Hf3Nb3CoSb2 (P-62m)

Hf3Nb3CoSb2 was built from Hf3Zr3CoSb2 (P-62m; itself a constructed crystal) by replacing Zr by Ti, then replacing Ti by Nb.

How was it computed?
Our DFT code relaxed the cell in r2SCAN, with our DFT code's soft PAW datasets, plane waves to 500 eV, Gaussian smearing of 0.1 eV. A copy was also relaxed with the hybrid HSE06 (our DFT code), PBEsol (our DFT code) and the machine-learned potential MACE-MPA-0.

Computing times, on virtual CPUs of a shared AMD EPYC server
Method | k-points | One run
r2SCAN (our DFT code) | 5×5×9 | 88 s on 1 CPU
PBEsol (our DFT code) | 5×5×9 | 60 s on 1 CPU
r2SCAN+rVV10 (our DFT code) | 5×5×9 | 58 s on 1 CPU
OFR2 (VASP) | 5×5×9 | not given
HSE06 (our DFT code) | 5×5×9 | 72 s on 8 CPUs
HSE12s (our DFT code) | 5×5×9 | 92 s on 8 CPUs
MACE-MPA-0 | n/a | under 1 s on 1 CPU
PBEsol+DMFT (w2dynamics) | 10×6×6 | not given
One run is the wall time to compute the 9-atom cell from scratch, at fixed geometry with those k-points, plus any analysis of its bands, orbitals and charges, which differs between methods. DMFT's k-points and times are for primitive cells, which can have fewer atoms, and one run covers its bands and all the iterations of its loop.

The properties listed below are for a state with no moment on Co. HSE06 tends to make a metal's bands too wide and its moments too large, so a GGA is often nearer to measurement. The density of states is a broadened average over interpolated bands, and can be 20% or more from the value at the Fermi level itself.

Where are the atoms?
The crystal is hexagonal (P-62m). Its primitive cell in extended XYZ format, in Å:
9
Lattice="7.5063 0 0 -3.7531 6.5006 0 0 0 3.5351" pbc="T T T"
Co 0 0 1.768
Nb -1.528 2.646 1.768
Nb 3.055 0 1.768
Nb 2.225 3.854 1.768
Sb 3.753 2.167 0
Sb 0 4.334 0
Hf -2.848 4.934 0
Hf 5.697 0 0
Hf 0.905 1.567 0

What does the calculation predict?
Property | r2SCAN | HSE06 | PBEsol | MACE-MPA-0
Formation energy (eV/atom) | −0.331 | −0.330 | −0.336 | −0.318
Volume per atom (Å³) | 19.17 | 19.01 | 18.73 | 19.31
Bulk modulus (GPa) | 155 | n/a | 159 | 166
Density of states within 0.4 eV of E_F (states/eV per atom) | 0.51 | 0.31 | 0.60 | n/a
Shear modulus (GPa) | 78 | n/a | 73 | 55
Debye temperature from elasticity (K) | 334 | n/a | 323 | 284

It has no band gap in r2SCAN, and the states at the Fermi level are mainly Nb d and Hf d. It has none in HSE06 or HSE12s either. Dynamical mean-field theory (PBEsol+DMFT in w2dynamics; U = 7.3 eV and J = 0.88 eV on Co d; U = 3 eV and J = 0.48 eV on Nb d; a static U of 2 eV on Sb p) describes the paramagnet at 600 K. Such results depend on U and J, and some true Mott insulators stay metals. The paramagnet is a Fermi liquid. It has a mass enhancement of 1.1 and no large unscreened d moment.

What is known of its stability?
At 0 K, PBEsol finds no imaginary vibration at the zone centre, though MACE-MPA-0 finds a vibration that is very soft or unstable.